Relaxed structures: Fm-3m Mg2Si(111) on Fm-3m Na2S(111)

1 cell of Mg2Si(111) on 1 of Na2S(111), with [1-10] along [10-1]; the film is strained by +2.4% and +2.4% in the plane and −0.9% along its normal. The learned potential PET-MAD placed the film on the substrate, for up to three pairs of terminations. DFT then relaxed up to 6 Å on each side of the interface, with the rest of the substrate held and the rest of the film rigid, and the same atoms of each slab alone.

The interface (14 Mg, 10 Na, 5 S and 7 Si atoms), relaxed in r2SCAN+rVV10:
36
Lattice="4.5791 0 0 -2.2896 3.9656 0 0 0 56" pbc="T T F"
Na 2.295 1.322 7.256
S 0.008 2.645 8.109
Na 0.011 0.006 9.086
Na -0.006 2.64 10.938
S 0 0 11.87
Na 2.29 1.322 12.804
Na 0 0 14.674
S 2.29 1.322 15.608
Na 0 2.644 16.543
Na 2.29 1.322 18.413
S -0.001 2.646 19.351
Na -0.002 0.004 20.249
Na -0.007 2.658 22.178
S -0.008 0.015 23.028
Na 2.281 1.338 23.986
Mg -0.006 0.017 25.597
Si -0.007 2.661 26.382
Mg 2.281 1.341 27.376
Mg -0.003 2.661 29.148
Si 2.287 1.339 30.073
Mg -0.002 0.017 30.966
Mg 2.287 1.339 32.793
Si -0.002 0.016 33.688
Mg -0.002 2.66 34.582
Mg -0.002 0.017 36.41
Si -0.002 2.66 37.304
Mg 2.287 1.339 38.198
Mg -0.002 2.661 40.026
Si 2.287 1.338 40.92
Mg -0.002 0.017 41.814
Mg 2.287 1.339 43.642
Si -0.001 0.017 44.516
Mg -0.001 2.661 45.434
Mg -0.002 0.018 47.21
Si -0.004 2.661 48.188
Mg 2.286 1.341 48.8

The strained slab of Fm-3m Mg2Si(111) alone (14 Mg and 7 Si atoms), relaxed in r2SCAN+rVV10:
21
Lattice="4.5791 0 0 -2.2896 3.9656 0 0 0 36" pbc="T T F"
Mg 4.565 0.021 6.501
Si -0.011 2.668 7.113
Mg 2.281 1.345 8.097
Mg -0.009 2.67 9.873
Si 2.281 1.348 10.793
Mg -0.009 0.026 11.665
Mg 2.28 1.348 13.493
Si -0.009 0.025 14.387
Mg -0.009 2.67 15.281
Mg -0.009 0.026 17.109
Si -0.009 2.669 18.003
Mg 2.281 1.348 18.897
Mg -0.009 2.67 20.725
Si 2.281 1.347 21.619
Mg -0.009 0.026 22.513
Mg 2.28 1.348 24.341
Si -0.008 0.026 25.215
Mg -0.007 2.671 26.134
Mg -0.009 0.027 27.91
Si -0.011 2.67 28.887
Mg 2.279 1.35 29.499
